Relaxed surfaces of Os5Ta2Ga2 (Cmcm)

Miller indices refer to the conventional cell with roughly a = 4.3 Å, b = 28.3 Å, c = 4.3 Å. A slab's termination, or an adsorbate's site, needn't be the most stable one. Unless it was free, the lattice is the bulk crystal's, which may come from another functional.

A (001) slab (12 Ga, 30 Os and 12 Ta atoms), relaxed in r2SCAN:
54
Lattice="4.3416 0 0 -2.1708 14.1759 0 0 0 25.7646" pbc="T T F"
Ga 2.171 5.531 7.069
Ga 2.171 11.853 7.176
Ta 2.171 2.459 7.422
Ta 2.171 8.635 7.42
Os 0 4.032 7.505
Os 0 6.999 7.486
Os 0 10.34 7.51
Os 0 13.395 7.655
Os 0 0.761 7.793
Ga 0 8.642 9.527
Os 2.171 0.917 9.586
Ga 0 2.473 9.643
Os 2.171 3.965 9.585
Ta 0 5.538 9.575
Os 2.171 7.106 9.566
Os 2.171 10.183 9.591
Ta 0 11.746 9.605
Os 2.171 13.337 9.836
Os 0 0.835 11.814
Ta 2.171 2.444 11.801
Os 0 3.988 11.809
Ga 2.171 5.553 11.78
Os 0 7.086 11.797
Ta 2.171 8.621 11.753
Os 0 10.176 11.801
Ga 2.171 11.689 11.824
Os 0 13.284 11.834
Os 2.171 0.892 13.931
Ga 0 2.487 13.941
Os 2.171 4 13.963
Ta 0 5.555 14.012
Os 2.171 7.09 13.968
Ga 0 8.623 13.984
Os 2.171 10.188 13.956
Ta 0 11.732 13.963
Os 2.171 13.341 13.951
Os 0 0.839 15.929
Ga 2.171 11.703 16.121
Ta 2.171 2.43 16.159
Os 0 3.993 16.174
Ga 2.171 5.534 16.238
Os 0 7.07 16.198
Ta 2.171 8.638 16.19
Os 0 10.211 16.179
Os 0 13.259 16.178
Os 2.171 13.415 17.972
Os 2.171 0.781 18.11
Os 2.171 3.836 18.254
Ta 0 5.541 18.345
Os 2.171 7.177 18.278
Os 2.171 10.144 18.259
Ta 0 11.717 18.343
Ga 0 2.323 18.589
Ga 0 8.645 18.695

A (191) slab (20 Ga, 50 Os and 20 Ta atoms), relaxed in r2SCAN with the first 18 atoms held:
90
Lattice="6.1429 0 0 1.5221 19.7988 0 0 0 23.8841" pbc="T T F"
Os 5.365 6.309 11.848
Os 2.297 1.972 11.91
Os 5.368 1.987 11.924
Ta 0.76 4.192 11.929
Ga 3.831 4.168 11.906
Os 2.294 6.379 11.917
Ta 2.288 15.21 11.948
Os 3.822 17.409 11.947
Os 6.893 17.399 11.937
Ta 2.285 19.598 11.936
Ga 5.356 19.594 11.932
Os 0.757 8.63 11.967
Os 3.828 8.701 12.036
Ta 2.291 10.818 11.955
Ga 5.362 10.841 11.978
Os 3.825 13.022 11.96
Os 6.896 13.037 11.974
Ga 5.359 15.214 11.952
Ga 3.837 4.027 7.11
Ga 5.353 19.51 7.193
Ga 3.842 8.453 7.298
Ga 5.365 14.946 7.348
Ta 0.781 8.251 7.36
Ta 0.762 4.066 7.533
Ta 2.285 19.493 7.55
Os 2.406 1.892 7.613
Os 5.264 1.89 7.612
Os 2.453 6.2 7.572
Os 5.214 6.207 7.595
Ta 2.279 15.173 7.592
Os 3.968 17.282 7.629
Os 6.749 17.292 7.626
Os 5.499 10.517 7.715
Os 2.221 10.534 7.812
Os 3.799 12.687 7.768
Os 6.964 12.731 7.778
Ga 0.76 6.27 9.621
Os 2.131 8.521 9.631
Ga 0.765 1.953 9.665
Ta 3.83 1.952 9.708
Os 5.378 4.137 9.709
Os 2.284 4.158 9.714
Ta 3.825 6.391 9.723
Os 5.565 8.519 9.653
Os 3.798 15.175 9.728
Os 6.916 15.164 9.727
Ga 2.284 17.38 9.687
Os 3.801 19.553 9.713
Os 6.912 19.562 9.715
Os 3.92 10.671 9.827
Ga 2.308 12.969 9.827
Ta 5.339 13.072 9.773
Ta 5.36 17.389 9.753
Os 6.777 10.807 9.878
Os 2.416 4.203 14.006
Ta 3.855 1.937 14.112
Ga 0.742 2.041 14.058
Os 5.274 4.338 14.058
Ta 5.356 17.419 14.131
Os 3.628 6.491 14.232
Ta 5.368 8.619 14.161
Os 3.815 10.872 14.175
Os 6.909 10.852 14.17
Ga 2.285 13.056 14.219
Ta 5.363 13.057 14.176
Os 3.803 15.246 14.169
Os 6.914 15.255 14.172
Ga 2.288 17.428 14.197
Os 3.799 19.644 14.158
Os 6.917 19.633 14.156
Os 0.92 6.488 14.253
Ga 2.291 8.739 14.263
Os 2.23 2.279 16.106
Os 5.394 2.322 16.116
Os 0.829 4.476 16.073
Os 3.694 4.492 16.17
Os 3.98 8.803 16.289
Os 6.74 8.809 16.312
Os 3.929 13.119 16.272
Os 6.787 13.118 16.271
Ta 2.287 15.315 16.334
Os 3.966 17.516 16.258
Os 6.747 17.526 16.255
Ta 2.294 19.635 16.292
Ta 2.288 10.943 16.351
Ga 3.828 0.063 16.536
Ta 2.27 6.758 16.525
Ga 5.352 6.556 16.586
Ga 5.362 15.298 16.691
Ga 5.356 10.982 16.774

A (110) slab (12 Ga, 30 Os and 12 Ta atoms), relaxed in r2SCAN with the first 20 atoms held:
54
Lattice="4.3458 0 0 0 14.3411 0 0 0 27.5338" pbc="T T F"
Ga 1.086 11.298 11.501
Os 3.259 12.87 11.742
Os 1.086 0.157 11.991
Ga 3.259 1.729 12.232
Os 1.086 3.26 12.466
Ta 3.259 4.801 12.702
Os 1.086 6.343 12.938
Ga 3.259 7.892 13.175
Os 1.086 9.418 13.409
Ta 3.259 11.002 13.651
Os 1.086 12.444 13.872
Os 3.259 14.267 14.151
Ta 1.086 1.368 14.372
Os 3.259 2.952 14.615
Ga 1.086 4.478 14.849
Os 3.259 6.027 15.086
Ta 1.086 7.569 15.322
Os 3.259 9.11 15.558
Ga 1.086 10.641 15.792
Os 3.259 12.213 16.033
Ga 3.259 2.452 7.625
Os 3.259 13.855 7.844
Os 1.086 0.747 7.98
Os 1.086 3.813 8.232
Ta 3.259 5.522 8.398
Ga 3.259 8.572 8.488
Os 1.086 7.109 8.711
Os 1.086 9.934 9.145
Ta 3.259 11.49 9.207
Os 1.086 13.088 9.601
Os 3.259 0.51 10.046
Ta 1.086 2.137 10.1
Os 3.259 3.645 10.306
Ga 1.086 5.183 10.488
Os 3.259 6.668 10.758
Ta 1.086 8.231 11.019
Os 3.259 9.777 11.273
Os 1.086 13.857 16.274
Ga 3.259 1.121 16.532
Os 1.086 2.568 16.782
Ta 3.259 4.135 16.997
Os 1.086 5.665 17.244
Ga 3.259 7.205 17.493
Os 1.086 8.724 17.675
Os 1.086 11.883 17.963
Ta 3.259 10.384 18.151
Os 3.259 13.562 18.19
Ta 1.086 0.775 18.708
Os 3.259 2.361 18.874
Os 3.259 5.177 19.295
Ga 1.086 3.711 19.534
Ta 1.086 6.77 19.58
Os 3.259 8.4 19.725
Ga 1.086 9.867 20.016

A (021) slab (12 Ga, 30 Os and 12 Ta atoms), relaxed in r2SCAN:
54
Lattice="4.3416 0 0 -2.1708 14.8271 0 0 0 27.1072" pbc="T T F"
Os 0 9.359 7.598
Ga 0 1.063 7.877
Ta 2.171 7.863 7.962
Ga 2.171 4.877 8.338
Os 0 6.305 8.463
Os 0 14.573 8.509
Ta 0 11.552 8.95
Os 2.171 13.186 8.998
Os 0 3.637 9.158
Ta 2.171 2.169 9.425
Os 2.171 10.123 9.449
Ga 0 8.591 9.979
Os 2.171 7.116 10.412
Os 0 0.499 10.486
Os 0 13.663 10.829
Ta 0 5.649 10.885
Ga 2.171 12.143 11.248
Os 2.171 4.189 11.264
Os 0 10.753 11.582
Ga 0 2.748 11.678
Os 2.171 1.227 11.994
Ta 2.171 9.238 11.996
Os 0 7.744 12.533
Os 2.171 14.347 12.848
Ga 2.171 6.253 12.981
Os 0 4.762 13.412
Ta 0 12.876 13.381
Ta 2.171 3.225 13.726
Os 2.171 11.339 13.695
Ga 0 9.848 14.127
Os 0 1.753 14.26
Os 2.171 8.357 14.574
Os 2.171 0.047 15.113
Ta 0 6.862 15.111
Ga 2.171 13.353 15.429
Os 2.171 5.348 15.525
Os 0 11.912 15.843
Ga 0 3.958 15.859
Ta 2.171 10.451 16.222
Os 2.171 2.438 16.278
Os 0 0.775 16.621
Os 0 8.985 16.695
Ga 2.171 7.51 17.128
Os 0 5.977 17.659
Ta 0 13.932 17.683
Os 2.171 12.464 17.949
Os 0 2.914 18.109
Ta 2.171 4.549 18.158
Os 2.171 1.528 18.598
Os 2.171 9.796 18.644
Ga 0 11.224 18.769
Ta 0 8.238 19.145
Ga 0 0.211 19.23
Os 2.171 6.742 19.509

A (010) slab (8 Ga, 20 Os and 8 Ta atoms), relaxed in r2SCAN with the first 12 atoms held:
36
Lattice="4.3458 0 0 0 8.6831 0 0 0 27.6166" pbc="T T F"
Os 1.086 0 12.163
Os 3.259 2.171 12.15
Os 1.086 4.342 12.163
Os 3.259 6.512 12.15
Ta 3.259 0 13.723
Ga 1.086 2.171 13.718
Ta 3.259 4.342 13.723
Ga 1.086 6.512 13.718
Os 1.086 0 15.282
Os 3.259 2.171 15.261
Os 1.086 4.342 15.282
Os 3.259 6.512 15.261
Ga 1.086 2.172 7.312
Ga 1.086 6.511 7.312
Ta 3.259 0 7.504
Ta 3.259 4.342 7.505
Os 1.086 0 8.966
Os 3.259 2.171 8.966
Os 1.086 4.342 8.969
Os 3.259 6.512 8.966
Ga 3.259 0 10.618
Ta 1.086 2.17 10.59
Ga 3.259 4.342 10.619
Ta 1.086 6.513 10.59
Ga 3.277 4.342 16.703
Ga 3.294 0 16.908
Ta 1.077 2.072 16.879
Ta 1.077 6.611 16.879
Os 3.255 2.416 18.387
Os 1.132 4.342 18.373
Os 3.255 6.267 18.387
Os 2.541 0 19.413
Os 1.063 2.088 19.693
Os 1.063 6.595 19.693
Os 3.296 4.342 19.972
Os 0.141 0 20.606
